Relaxed point defects in AuTaNb2O8 (C2/c)

Each is one defect in a periodic cell, named by the atoms that it adds and removes. Nearby atoms may have rearranged, and its site needn't be the most stable one. Unless it was free, the lattice is the bulk crystal's, which may come from another functional.

One interstitial Nb atom (Au8Nb17O64Ta8, charge +4, atomic moments summing to 0.9 μB), loosely relaxed in r2SCAN:
97
Lattice="-0.2001 5.8562 10.0765 -0.2001 -5.8562 10.0765 11.3404 2.9281 -4.5461" pbc="T T T"
O 10.185 3.612 -1.642
O 7.962 0.633 0.023
O 7.467 3.679 -0.005
O 10.013 5.109 0.82
O 10.191 2.309 0.871
Nb 8.668 1.143 1.672
O 1.025 -0.58 2.149
O 7.379 2.147 2.419
O 7.89 -0.564 2.535
O 7.916 5.328 2.536
Au 5.527 1.477 2.808
O 3.7 0.72 3.186
O 9.969 6.672 3.348
O 10.121 3.583 3.354
O 9.882 0.75 3.489
Ta -0.016 -1.001 3.797
Nb 2.499 1.921 3.797
Nb 8.645 -1.061 4.113
Nb 8.636 4.841 4.205
Ta 11.158 7.771 4.286
O 1.222 -2.073 4.72
O 0.993 0.698 4.671
O 7.196 -1.987 4.932
O 7.36 3.789 4.918
O 7.915 6.533 5.083
O 7.588 0.486 5.202
Au 5.48 4.404 5.269
O 3.143 2.365 5.51
O 10.027 2.347 5.847
O 4.295 -0.938 5.901
O 9.821 -0.674 5.935
O 9.956 5.149 5.873
O 10.051 8.191 5.901
Nb 6.228 -0.714 6.112
Nb 2.65 -1.807 6.339
Ta -0.113 1.086 6.274
Nb 2.41 4.01 6.362
Nb 8.754 1.154 6.716
Ta 11.069 -1.842 6.814
Nb 8.589 6.96 6.806
O 1.054 -3.645 7.206
O 0.982 -0.638 7.166
O 1.04 2.208 7.225
O 7.385 2.103 7.408
O 7.41 -3.556 7.536
O 7.602 -0.654 7.571
O 7.839 5.318 7.59
Au 5.506 1.538 7.754
Au 5.563 -4.258 7.944
O 3.089 -2.276 8.041
O 3.119 3.55 8.043
O 3.664 0.852 8.107
O 9.834 0.757 8.373
O 9.994 3.597 8.39
O 9.935 6.648 8.427
Ta -0.123 -0.999 8.729
Nb 2.338 -3.982 8.908
Nb 2.387 1.9 8.878
Nb 8.457 -1.08 9.309
Ta 11.045 1.93 9.308
Nb 8.507 4.811 9.281
O 0.824 -5.155 9.716
O 0.977 -2.131 9.719
O 0.874 0.656 9.711
O 1.003 3.722 9.731
O 7.24 3.716 9.938
O 7.764 0.602 10.067
Au 5.403 4.456 10.299
Au 5.413 -1.444 10.39
O 3.038 -3.459 10.555
O 3.566 -0.69 10.64
O 3.068 2.393 10.551
O 3.56 5.198 10.643
O 9.942 2.332 10.913
O 9.831 5.15 10.952
Ta -0.211 1.098 11.337
Nb 2.33 -1.781 11.375
Nb 2.353 4.081 11.365
Nb 8.427 1.115 11.763
O 0.918 -3.648 12.245
O 0.779 -0.618 12.211
O 0.939 2.228 12.273
O 7.153 2.216 12.429
Au 5.289 1.485 12.643
O 3.008 -2.274 13.056
O 3.432 0.8 13.059
O 3.033 3.568 13.056
O 9.872 3.613 13.439
Nb 2.279 1.936 13.86
O 0.776 0.702 14.72
O 0.864 -2.114 14.771
Au 5.377 1.332 15.33
O 3.05 2.395 15.595
O 3.428 -0.729 15.706
Ta -0.288 1.077 16.35
O 0.716 -0.595 17.284
O 3.498 0.912 18.288

One interstitial Au atom (Au9Nb16O64Ta8, charge +3), loosely relaxed in r2SCAN:
97
Lattice="-0.2001 5.8562 10.0765 -0.2001 -5.8562 10.0765 11.3404 2.9281 -4.5461" pbc="T T T"
Au 5.703 1.478 -2.229
O 10.218 3.57 -1.652
O 7.988 0.594 0.049
O 10.177 2.289 0.878
O 10.044 5.101 0.875
Nb 8.681 1.1 1.711
O 1.06 -0.607 2.168
O 7.361 2.083 2.445
O 7.95 -0.615 2.533
O 7.95 5.248 2.564
Au 5.504 1.423 2.804
O 3.632 0.744 3.111
O 10.119 3.578 3.412
O 10.034 6.618 3.383
O 9.905 0.765 3.478
Ta -0.049 -1.013 3.8
Nb 2.443 1.911 3.836
Nb 8.571 -1.173 4.171
Ta 11.14 1.908 4.306
Nb 8.603 4.791 4.269
O 7.239 -2.352 4.596
O 1.186 -2.146 4.671
O 0.969 0.674 4.702
O 7.387 3.639 4.948
O 7.894 6.453 5.084
O 7.544 0.366 5.166
Au 5.547 4.377 5.303
Au 5.537 -0.025 5.456
O 3.159 2.347 5.519
O 3.706 5.1 5.673
O 3.661 -0.569 5.764
O 9.843 -0.755 5.863
O 10.035 2.282 5.939
O 9.977 5.094 5.913
O 10.067 8.154 5.907
Ta -0.102 1.056 6.346
Nb 2.463 -1.788 6.405
Nb 2.458 4.01 6.38
Nb 8.605 1.02 6.738
Ta 11.091 -1.861 6.79
Nb 8.564 6.93 6.778
O 1.07 -3.641 7.213
O 0.907 -0.649 7.221
O 1.069 2.178 7.262
O 7.34 2.115 7.415
O 7.342 -3.648 7.467
O 7.831 -0.606 7.622
O 7.858 5.264 7.603
Au 5.491 1.471 7.772
O 3.129 -2.275 8.059
O 3.151 3.525 8.068
O 3.666 0.825 8.221
O 9.896 0.781 8.369
O 9.923 6.637 8.423
O 10.074 3.622 8.462
Nb 2.385 -3.96 8.903
Nb 2.395 1.908 8.944
Ta -0.142 4.81 8.856
Nb 8.495 -1.125 9.295
Ta 11.062 1.899 9.312
Nb 8.531 4.799 9.289
O 0.868 -5.167 9.728
O 0.999 -2.137 9.755
O 0.896 0.664 9.766
O 1.059 3.716 9.789
O 7.3 3.647 9.939
O 7.234 -2.16 10.071
O 7.829 0.573 10.072
Au 5.466 4.384 10.267
Au 5.426 -1.354 10.465
O 3.084 -3.462 10.575
O 3.104 2.382 10.622
O 3.577 -0.638 10.747
O 3.634 5.087 10.698
O 9.986 2.302 10.941
O 9.869 5.121 10.966
Nb 2.351 -1.806 11.395
Ta -0.159 1.099 11.396
Nb 2.388 4.05 11.458
Nb 8.538 1.005 11.755
O 0.903 -3.65 12.253
O 0.839 -0.602 12.253
O 7.152 2.018 12.344
O 1.039 2.257 12.313
Au 5.341 1.286 12.702
O 3.003 -2.303 13.081
O 3.489 0.807 13.242
O 3.251 3.598 13.165
O 9.907 3.561 13.466
Au 5.189 3.654 13.902
Nb 2.241 1.866 14.028
O 0.903 -2.138 14.788
O 0.826 0.66 14.802
O 3.057 2.447 15.617
Ta -0.309 1.051 16.423
O 0.754 -0.623 17.309
O 3.441 0.816 18.285

One interstitial Au atom (Au9Nb16O64Ta8, charge +1), loosely relaxed in r2SCAN:
97
Lattice="-0.2001 5.8562 10.0765 -0.2001 -5.8562 10.0765 11.3404 2.9281 -4.5461" pbc="T T T"
O 10.19 3.564 -1.672
Ta 11.248 1.879 -0.77
O 7.973 0.583 -0.012
O 10.033 5.089 0.839
O 10.147 2.282 0.852
Nb 8.634 1.067 1.667
O 1.011 -0.648 2.152
O 7.328 2.136 2.324
O 7.907 -0.579 2.522
O 7.928 5.256 2.527
Au 5.466 1.416 2.564
O 3.617 0.727 2.99
O 9.974 0.766 3.35
O 10.115 3.574 3.373
O 9.992 6.613 3.352
Nb 2.433 1.856 3.787
Nb 8.619 -1.051 4.192
Nb 8.624 4.801 4.207
Ta 11.158 1.889 4.267
O 1.08 -2.178 4.691
O 0.95 0.644 4.655
O 7.316 -2.063 4.925
O 7.449 3.619 4.92
O 7.854 6.433 5.046
O 7.919 0.637 5.057
Au 5.465 -1.37 5.291
Au 5.507 1.455 5.287
Au 5.581 4.281 5.27
O 3.113 2.277 5.503
O 3.597 -0.714 5.644
O 3.727 4.96 5.639
O 9.935 -0.752 5.873
O 10.083 2.278 5.906
O 9.952 5.098 5.869
O 10.041 8.135 5.884
Ta -0.125 1.035 6.293
Nb 2.408 -1.882 6.357
Nb 2.412 3.965 6.372
Nb 8.536 6.914 6.734
Ta 11.091 -1.903 6.782
Nb 8.599 1.068 6.77
O 1.041 -3.689 7.209
O 0.922 -0.65 7.189
O 1.062 2.158 7.207
O 7.301 -3.685 7.426
O 7.833 -0.584 7.567
O 7.42 2.199 7.57
O 7.817 5.247 7.559
O 3.105 -2.335 8.036
Au 5.574 1.512 8.012
O 3.125 3.501 8.043
O 3.713 0.791 8.251
O 9.918 0.748 8.399
O 10.021 3.571 8.412
O 9.878 6.607 8.387
Ta -0.176 4.814 8.818
Nb 2.38 -4.002 8.872
Nb 2.398 1.855 8.899
Nb 8.502 4.767 9.24
Nb 8.497 -1.079 9.26
O 0.868 -5.214 9.71
O 1 -2.167 9.722
O 0.887 0.64 9.712
O 1 3.685 9.726
O 7.259 -2.188 9.954
O 7.269 3.679 9.98
O 7.769 0.59 10.083
Au 5.418 -1.467 10.318
Au 5.418 4.383 10.316
O 3.063 -3.524 10.557
O 3.057 2.337 10.58
O 3.576 -0.749 10.684
O 3.569 5.088 10.656
O 9.966 2.277 10.929
O 9.833 5.091 10.911
Ta -0.216 1.042 11.334
Nb 2.335 -1.853 11.378
Nb 2.329 4.011 11.401
Nb 8.451 1.067 11.769
Ta 11.011 3.964 11.82
O 0.913 -3.683 12.238
O 0.842 -0.641 12.234
O 0.953 2.172 12.253
O 7.223 2.174 12.489
Au 5.375 1.463 12.839
O 2.999 -2.348 13.071
O 3.016 3.533 13.082
O 3.532 0.751 13.213
O 9.903 3.571 13.444
Ta -0.261 -1.033 13.857
Nb 2.296 1.864 13.904
O 0.899 -2.185 14.763
O 0.792 0.642 14.755
O 2.975 2.34 15.594
O 0.731 -0.648 17.271
Au 5.257 1.46 17.873
O 3.409 0.75 18.227

One interstitial Au atom (Au9Nb16O64Ta8, charge +2, atomic moments summing to 1 μB), loosely relaxed in r2SCAN:
97
Lattice="-0.2001 5.8562 10.0765 -0.2001 -5.8562 10.0765 11.3404 2.9281 -4.5461" pbc="T T T"
Au 5.701 1.475 -2.24
O 10.221 3.567 -1.651
O 7.993 0.603 0.039
O 7.442 3.674 -0.02
O 10.178 2.289 0.877
O 10.047 5.095 0.874
Nb 8.677 1.099 1.711
O 1.056 -0.612 2.169
O 7.366 2.095 2.442
O 7.956 -0.607 2.523
O 7.961 5.228 2.563
Au 5.505 1.423 2.789
O 3.628 0.743 3.102
O 10.123 3.578 3.413
O 10.032 6.618 3.384
O 9.921 0.772 3.461
Ta -0.051 -1.014 3.798
Nb 2.448 1.909 3.837
Nb 8.567 -1.151 4.18
Ta 11.145 1.908 4.306
Nb 8.603 4.784 4.269
O 7.264 -2.339 4.602
O 1.18 -2.14 4.676
O 0.97 0.674 4.7
O 7.388 3.636 4.955
O 7.895 6.451 5.08
O 7.588 0.405 5.159
Au 5.548 4.379 5.308
Au 5.542 0.024 5.445
O 3.159 2.349 5.521
O 3.705 5.108 5.672
O 3.646 -0.556 5.77
O 9.859 -0.756 5.87
O 10.039 2.281 5.936
O 9.975 5.093 5.913
O 10.068 8.151 5.909
Ta -0.1 1.051 6.345
Nb 2.472 -1.784 6.395
Nb 2.461 4.013 6.378
Ta 11.096 -1.864 6.79
Nb 8.596 1.028 6.751
Nb 8.566 6.928 6.771
O 1.064 -3.649 7.219
O 0.91 -0.645 7.222
O 1.067 2.179 7.258
O 7.343 -3.652 7.459
O 7.363 2.131 7.455
O 7.839 -0.614 7.621
O 7.857 5.263 7.601
Au 5.506 1.491 7.851
O 3.127 -2.277 8.061
O 3.14 3.539 8.068
O 3.662 0.825 8.243
O 9.906 0.776 8.379
O 9.923 6.634 8.42
O 10.066 3.617 8.462
Nb 2.387 -3.957 8.896
Nb 2.395 1.909 8.941
Ta -0.147 4.816 8.851
Nb 8.495 -1.129 9.295
Ta 11.063 1.901 9.316
Nb 8.527 4.8 9.29
O 0.871 -5.169 9.728
O 1.001 -2.14 9.755
O 0.895 0.664 9.765
O 1.048 3.719 9.783
O 7.299 3.662 9.964
O 7.829 0.567 10.072
Au 5.46 4.398 10.298
Au 5.426 -1.389 10.439
O 3.077 -3.473 10.576
O 3.095 2.381 10.623
O 3.578 -0.653 10.738
O 3.619 5.106 10.698
O 9.982 2.3 10.943
O 9.871 5.122 10.957
Nb 2.355 -1.811 11.394
Ta -0.165 1.09 11.395
Nb 2.385 4.048 11.45
Nb 8.53 1.003 11.758
O 0.907 -3.654 12.257
O 0.837 -0.607 12.252
O 1.022 2.249 12.31
O 7.151 2.002 12.355
Au 5.33 1.241 12.695
O 3.004 -2.304 13.085
O 3.46 0.779 13.236
O 3.221 3.589 13.151
O 9.91 3.566 13.468
Au 5.186 3.667 13.885
Nb 2.249 1.868 14.017
O 0.904 -2.139 14.79
O 0.821 0.663 14.8
O 3.055 2.443 15.617
Ta -0.312 1.051 16.421
O 0.751 -0.624 17.303
O 3.438 0.812 18.275

O in place of one Ta atom (Au8Nb16O65Ta7, charge -3), loosely relaxed in r2SCAN:
96
Lattice="-0.2001 5.8562 10.0765 -0.2001 -5.8562 10.0765 11.3404 2.9281 -4.5461" pbc="T T T"
O 9.994 3.36 -1.261
Ta 11.246 1.92 -0.89
O 7.994 0.567 0.024
O 10.016 5.087 0.894
O 10.21 2.181 1.021
Nb 8.722 0.997 1.704
Ta 11.174 3.913 1.747
O 1.125 -0.769 2.228
O 7.418 2.04 2.411
O 7.922 5.258 2.544
O 7.999 -0.665 2.622
Au 5.539 1.413 2.744
O 3.648 0.813 3.063
O 10.042 0.709 3.386
O 10.099 3.565 3.409
O 10.016 6.653 3.359
Nb 2.336 1.849 3.757
Nb 8.597 4.816 4.221
Nb 8.751 -1.077 4.28
Ta 11.16 1.9 4.284
O 1.09 -2.145 4.705
O 0.938 0.632 4.672
O 7.36 3.672 4.893
O 7.457 -2.121 4.993
O 8.013 0.596 5.067
O 7.806 6.422 5.077
Au 5.485 4.315 5.237
Au 5.585 -1.461 5.316
O 3.087 2.266 5.417
O 3.708 -0.81 5.611
O 3.631 4.99 5.604
O 9.964 8.019 5.834
O 10.072 2.335 5.907
O 9.925 5.11 5.876
O 10.179 -0.432 5.977
Nb 2.411 -1.858 6.329
Nb 2.366 3.926 6.346
Nb 8.554 6.936 6.735
Nb 8.606 1.073 6.78
O 10.991 -1.232 6.899
O 1.091 -3.706 7.144
O 0.953 -0.639 7.243
O 1.05 2.11 7.198
O 7.276 2.123 7.448
O 7.351 -3.63 7.454
O 7.878 -0.614 7.52
O 7.797 5.24 7.573
Au 5.508 -4.345 7.778
Au 5.442 1.413 7.819
O 3.119 -2.353 7.981
O 3.112 3.479 8.014
O 3.591 0.709 8.149
O 3.691 6.618 8.126
O 9.997 3.569 8.39
O 9.893 6.517 8.369
O 9.816 0.783 8.477
Nb 2.394 -4.057 8.864
Nb 2.384 1.841 8.889
Ta -0.155 4.878 8.952
Nb 8.516 -1.11 9.233
Nb 8.508 4.774 9.236
O 1.058 -5.354 9.366
O 1.07 -2.137 9.639
O 0.874 0.662 9.723
O 1.014 3.623 9.752
O 7.146 -2.058 9.957
O 7.26 3.68 9.961
O 7.787 0.597 10.139
Au 5.337 -1.309 10.332
Au 5.416 4.384 10.328
O 3.095 2.319 10.549
O 3.08 -3.512 10.551
O 3.48 -0.642 10.685
O 3.583 5.124 10.681
O 9.96 2.287 10.877
O 9.84 5.039 10.929
Nb 2.292 -1.871 11.308
Ta -0.224 1.072 11.337
Nb 2.339 4.012 11.394
Nb 8.503 1.075 11.788
O 0.739 -3.382 12.132
O 0.811 -0.6 12.201
O 0.97 2.178 12.247
O 7.241 2.162 12.51
Au 5.394 1.445 12.845
O 2.875 -2.34 13.03
O 3.082 3.493 13.052
O 3.542 0.748 13.217
O 9.956 3.57 13.443
Ta -0.255 -1.045 13.822
Nb 2.306 1.878 13.905
O 0.85 -2.225 14.746
O 0.793 0.632 14.701
O 2.991 2.322 15.578
Ta -0.277 0.983 16.366
O 0.697 -0.733 17.127

O in place of one Ta atom (Au8Nb16O65Ta7, charge -5), loosely relaxed in r2SCAN:
96
Lattice="-0.2001 5.8562 10.0765 -0.2001 -5.8562 10.0765 11.3404 2.9281 -4.5461" pbc="T T T"
O 10.171 3.501 -1.381
O 7.972 0.577 -0.019
O 10.187 2.189 0.94
O 10.053 5.056 0.893
Nb 8.663 1.037 1.681
Ta 11.174 3.845 1.79
O 1.157 -0.795 2.215
O 7.421 2.197 2.331
O 8.033 -0.605 2.548
O 7.915 5.225 2.527
Au 5.584 1.445 2.702
O 3.73 0.774 3.089
O 9.99 0.765 3.29
O 10.064 3.514 3.431
O 10 6.569 3.359
Ta -0.059 -0.976 3.65
Nb 2.406 1.829 3.772
Nb 8.621 4.797 4.195
Nb 8.772 -0.864 4.328
Ta 11.102 1.768 4.45
O 1.091 -2.164 4.687
O 1.01 0.585 4.766
O 7.329 3.74 4.919
O 7.433 -1.891 4.998
O 7.714 0.794 5.06
O 7.809 6.424 5.056
Au 5.529 -1.377 5.345
Au 5.473 4.409 5.316
O 10.416 -1.21 5.45
O 3.097 2.319 5.548
O 3.636 -0.801 5.669
O 10.109 0.175 5.716
O 3.635 5.13 5.718
O 9.998 7.935 5.826
O 9.943 2.449 5.949
O 9.926 5.132 5.887
Nb 2.348 -1.865 6.39
Nb 2.421 3.936 6.358
Nb 8.39 1.218 6.748
Nb 8.555 6.922 6.712
Ta 11.101 4.011 6.798
O 1.04 -3.73 7.191
O 0.878 -0.723 7.316
O 1.01 2.059 7.256
O 7.387 -3.574 7.391
O 7.923 -0.536 7.432
O 7.191 2.346 7.549
O 7.817 5.245 7.577
Au 5.548 -4.266 7.786
Au 5.417 1.46 7.875
O 3.113 -2.365 8
O 3.076 3.467 8.077
O 3.584 0.69 8.191
O 9.811 0.826 8.422
O 10.012 3.587 8.404
O 9.889 6.579 8.381
Nb 2.333 1.807 8.892
Ta -0.146 4.839 8.925
Nb 2.366 -4.038 8.956
Nb 8.655 -1.04 9.152
Nb 8.528 4.785 9.254
O 1.149 -2.177 9.683
O 0.828 0.587 9.743
O 7.29 -2.042 9.808
O 0.983 3.545 9.751
O 7.32 3.666 10.015
O 7.828 0.583 10.127
Au 5.444 -1.457 10.266
Au 5.454 4.312 10.345
O 3.092 -3.6 10.627
O 3.048 2.23 10.572
O 3.614 5.016 10.672
O 3.602 -0.945 10.775
O 9.942 2.26 10.857
O 9.873 5.033 10.875
Nb 2.334 3.952 11.398
Nb 2.316 -1.996 11.571
Nb 8.512 1.052 11.797
Ta 11.009 3.884 11.856
O 0.824 -0.626 12.21
O 0.955 2.18 12.27
O 1.088 -3.499 12.406
O 7.198 2.083 12.509
Au 5.35 1.393 12.864
O 3.081 3.461 13.056
O 3.181 -2.311 13.207
O 3.489 0.743 13.245
O 9.859 3.467 13.351
Ta -0.251 -1.06 13.835
Nb 2.259 1.875 13.96
O 0.779 0.614 14.708
O 0.885 -2.189 14.776
O 2.962 2.322 15.616
O 0.663 -0.773 17.121
O 3.542 0.875 18.29
O 0.932 0.37 19.439

O in place of one Ta atom (Au8Nb16O65Ta7, charge -7), loosely relaxed in r2SCAN:
96
Lattice="-0.2001 5.8562 10.0765 -0.2001 -5.8562 10.0765 11.3404 2.9281 -4.5461" pbc="T T T"
O 10.198 3.521 -1.361
O 7.923 0.566 -0.008
O 10.146 2.195 0.959
O 10.049 5.048 0.967
Nb 8.618 0.968 1.693
Ta 11.14 3.814 1.888
O 1.268 -0.656 2.419
O 7.419 2.159 2.395
O 7.994 -0.69 2.497
O 7.954 5.255 2.565
Au 5.59 1.426 2.798
O 9.994 0.647 3.176
O 3.723 0.803 3.154
O 3.392 3.538 3.151
O 10.049 6.699 3.393
O 10.012 3.441 3.496
Ta -0.075 -0.962 3.74
Nb 2.359 1.811 3.831
Nb 8.694 -1.108 4.291
Nb 8.589 4.772 4.254
Ta 11.001 1.554 4.485
Ta 10.988 8.034 4.496
O 1.073 -2.17 4.747
O 7.041 -1.761 4.779
O 0.966 0.604 4.852
O 7.284 3.71 4.934
O 7.722 0.689 4.992
O 7.898 6.45 5.062
Au 5.279 -1.046 5.266
Au 5.448 4.44 5.319
O 10.06 -0.079 5.478
O 3.067 2.379 5.55
O 3.406 -0.536 5.73
O 9.932 5.002 5.844
O 10.009 2.357 5.993
O 10.614 7.405 6.285
Nb 2.32 -1.822 6.425
Nb 2.418 4.028 6.383
Nb 8.525 1.024 6.622
Nb 8.723 7.079 6.653
O 1.13 -3.673 7.169
O 0.979 2.06 7.292
O 7.495 -3.52 7.439
O 0.821 -0.787 7.355
O 7.962 -0.66 7.438
O 7.342 2.183 7.439
O 7.891 5.385 7.507
Au 5.644 -4.238 7.811
Au 5.496 1.498 7.814
O 3.153 -2.31 8.022
O 3.158 3.52 8.018
O 3.641 0.903 8.26
O 9.89 0.742 8.413
O 10.033 3.566 8.387
O 9.859 6.59 8.524
Nb 2.283 1.92 8.942
Nb 2.415 -3.988 8.961
Nb 8.656 -1.056 9.18
Nb 8.56 4.834 9.164
O 1.01 -5.27 9.442
O 1.131 3.687 9.593
O 1.167 -2.214 9.718
O 0.875 0.561 9.749
O 7.242 3.768 9.843
O 7.306 -2.053 9.891
O 7.892 0.593 10.127
Au 5.467 -1.44 10.331
Au 5.389 4.388 10.26
O 3.151 -3.587 10.634
O 3.015 2.317 10.618
O 3.554 5.071 10.68
O 3.619 -0.923 10.806
O 9.984 2.285 10.843
O 9.883 5.028 10.81
Ta -0.182 1.038 11.315
Nb 2.184 4.068 11.326
Nb 2.344 -2 11.599
Nb 8.6 1.047 11.808
O 0.867 -0.625 12.212
O 0.924 2.234 12.245
O 1.107 -3.488 12.42
O 7.268 2.096 12.469
Au 5.403 1.445 12.822
O 3.048 3.511 12.996
O 3.55 0.785 13.222
O 9.958 3.612 13.235
Ta -0.252 -1.058 13.814
Nb 2.337 1.971 13.901
O 0.85 0.651 14.644
O 0.883 -2.159 14.785
O 9.093 3.032 15.305
O 3.023 2.437 15.572
O 3.43 -0.64 15.776
Ta -0.209 1.034 16.308
O 0.716 -0.649 17.13
O 3.603 0.925 18.301

O in place of one Ta atom (Au8Nb16O65Ta7, charge -2, atomic moments summing to 0.9 μB), loosely relaxed in r2SCAN:
96
Lattice="-0.2001 5.8562 10.0765 -0.2001 -5.8562 10.0765 11.3404 2.9281 -4.5461" pbc="T T T"
O 10.06 3.44 -1.313
Ta 11.266 1.948 -0.914
O 7.984 0.586 0.015
O 10.016 5.087 0.893
O 10.202 2.218 0.992
Nb 8.728 1.04 1.673
Ta 11.186 3.927 1.752
O 1.141 -0.752 2.208
O 7.449 2.08 2.419
O 7.923 5.254 2.543
O 7.908 -0.646 2.559
Au 5.576 1.445 2.758
O 3.72 0.773 3.104
O 10.014 6.664 3.35
O 10.019 0.691 3.389
O 10.109 3.571 3.412
Nb 2.447 1.814 3.859
Nb 8.638 -1.113 4.176
Nb 8.582 4.813 4.23
Ta 11.134 1.904 4.269
O 1.082 -2.123 4.698
O 0.968 0.65 4.68
O 7.375 -2.157 4.943
O 7.359 3.657 4.9
O 8.073 0.529 5.114
O 7.803 6.421 5.072
Au 5.493 4.334 5.24
Au 5.535 -1.438 5.301
O 3.172 2.274 5.48
O 3.674 -0.765 5.622
O 3.634 4.994 5.612
O 9.955 8.028 5.837
O 10.067 2.297 5.914
O 9.923 5.092 5.877
O 10.251 -0.569 6.037
Nb 2.404 -1.852 6.328
Nb 2.358 3.961 6.372
Nb 8.541 6.946 6.737
O 11.099 -1.336 6.805
Nb 8.576 1.092 6.837
Ta 11.114 3.983 6.789
O 1.076 -3.697 7.153
O 0.935 -0.638 7.233
O 1.063 2.13 7.19
O 7.268 2.188 7.435
O 7.344 -3.612 7.451
O 7.887 -0.605 7.546
O 7.794 5.253 7.573
Au 5.506 -4.334 7.778
Au 5.444 1.435 7.792
O 3.098 -2.344 7.992
O 3.11 3.499 8.026
O 3.693 6.621 8.121
O 3.603 0.729 8.154
O 9.994 3.571 8.394
O 9.887 6.56 8.366
O 9.854 0.792 8.455
Nb 2.391 -4.061 8.85
Nb 2.383 1.847 8.889
Ta -0.17 4.88 8.959
Nb 8.504 4.784 9.234
Nb 8.503 -1.132 9.27
O 1.031 -5.337 9.372
O 1.035 -2.13 9.665
O 0.881 0.651 9.725
O 1.01 3.635 9.752
O 7.186 -2.147 10
O 7.267 3.678 9.955
O 7.793 0.583 10.129
Au 5.424 4.388 10.309
Au 5.38 -1.392 10.367
O 3.096 2.32 10.547
O 3.027 -3.517 10.562
O 3.546 -0.654 10.696
O 3.594 5.127 10.669
O 9.955 2.29 10.891
O 9.824 5.061 10.933
Nb 2.308 -1.836 11.282
Nb 2.354 4.015 11.382
Nb 8.492 1.072 11.795
O 0.664 -3.508 12.083
O 0.813 -0.633 12.207
O 0.965 2.163 12.245
O 7.228 2.16 12.505
Au 5.384 1.439 12.856
O 2.82 -2.398 13.004
O 3.081 3.493 13.049
O 3.531 0.737 13.224
O 9.923 3.582 13.442
Ta -0.249 -1.027 13.853
Nb 2.307 1.886 13.898
O 0.869 -2.238 14.73
O 0.777 0.646 14.707
O 2.977 2.333 15.581
Ta -0.296 1.003 16.367
O 0.693 -0.705 17.131

O in place of one Ta atom (Au8Nb16O65Ta7, charge -4, atomic moments summing to 0.9 μB), loosely relaxed in r2SCAN:
96
Lattice="-0.2001 5.8562 10.0765 -0.2001 -5.8562 10.0765 11.3404 2.9281 -4.5461" pbc="T T T"
O 10.111 3.444 -1.313
O 8.001 0.6 -0.009
O 10.058 5.103 0.876
O 10.227 2.211 0.974
Nb 8.727 1.082 1.662
Ta 11.213 3.922 1.745
O 1.148 -0.772 2.191
O 7.473 2.18 2.368
O 7.891 -0.591 2.486
O 7.923 5.237 2.519
Au 5.617 1.482 2.721
O 3.775 0.783 3.083
O 10 6.648 3.348
O 9.983 0.741 3.362
O 10.101 3.555 3.398
Ta -0.051 -0.973 3.627
Nb 2.469 1.849 3.778
Nb 8.58 -1.087 4.134
Nb 8.614 4.785 4.194
O 1.106 -2.143 4.686
O 1.026 0.622 4.737
O 7.357 -2.167 4.921
O 7.358 3.678 4.897
O 7.844 0.61 5.003
O 7.803 6.387 5.061
Au 5.515 -1.464 5.292
Au 5.504 4.384 5.284
O 3.673 -0.761 5.639
O 3.113 2.364 5.559
O 9.918 -0.471 5.703
O 3.674 5.135 5.687
O 9.954 7.913 5.828
O 10.048 2.295 5.908
O 9.92 5.061 5.881
Nb 2.401 -1.85 6.346
Nb 2.438 3.984 6.357
O 10.496 -1.375 6.517
Nb 8.512 1.089 6.693
Nb 8.536 6.89 6.728
O 1.048 -3.681 7.166
O 0.939 -0.662 7.259
O 1.026 2.115 7.251
O 7.352 -3.634 7.421
O 7.242 2.159 7.435
O 7.879 -0.599 7.48
O 7.813 5.214 7.589
Au 5.506 -4.32 7.786
Au 5.423 1.418 7.818
O 3.09 -2.333 8.003
O 3.092 3.517 8.077
O 3.583 0.708 8.18
O 9.85 0.781 8.385
O 10.008 3.569 8.402
O 9.901 6.559 8.382
Nb 2.365 -4.015 8.94
Ta -0.166 -1.078 8.85
Nb 2.368 1.855 8.884
Ta -0.153 4.876 8.956
Nb 8.581 -1.075 9.187
Ta 11.059 1.87 9.297
Nb 8.535 4.783 9.264
O 1.017 -5.347 9.402
O 1.018 -2.199 9.714
O 0.867 0.628 9.726
O 1.004 3.616 9.757
O 7.248 -2.074 9.901
O 7.292 3.675 9.973
O 7.823 0.593 10.109
Au 5.402 -1.436 10.299
Au 5.441 4.364 10.316
O 3.098 -3.556 10.594
O 3.074 2.283 10.567
O 3.549 -0.891 10.74
O 3.609 5.088 10.661
O 9.933 2.284 10.875
O 9.839 5.05 10.935
Ta -0.217 1.038 11.338
Nb 2.36 3.991 11.388
Nb 2.314 -1.975 11.571
Nb 8.499 1.056 11.788
O 0.827 -0.622 12.239
O 0.953 2.17 12.247
O 1.149 -3.496 12.421
O 7.22 2.144 12.487
Au 5.374 1.433 12.838
O 3.079 3.491 13.056
O 3.208 -2.276 13.192
O 3.512 0.784 13.221
O 9.876 3.582 13.442
Nb 2.268 1.893 13.931
O 0.769 0.654 14.721
O 0.891 -2.143 14.788
O 2.978 2.332 15.599
Ta -0.286 0.984 16.396
O 0.668 -0.705 17.148
O 3.481 0.84 18.249
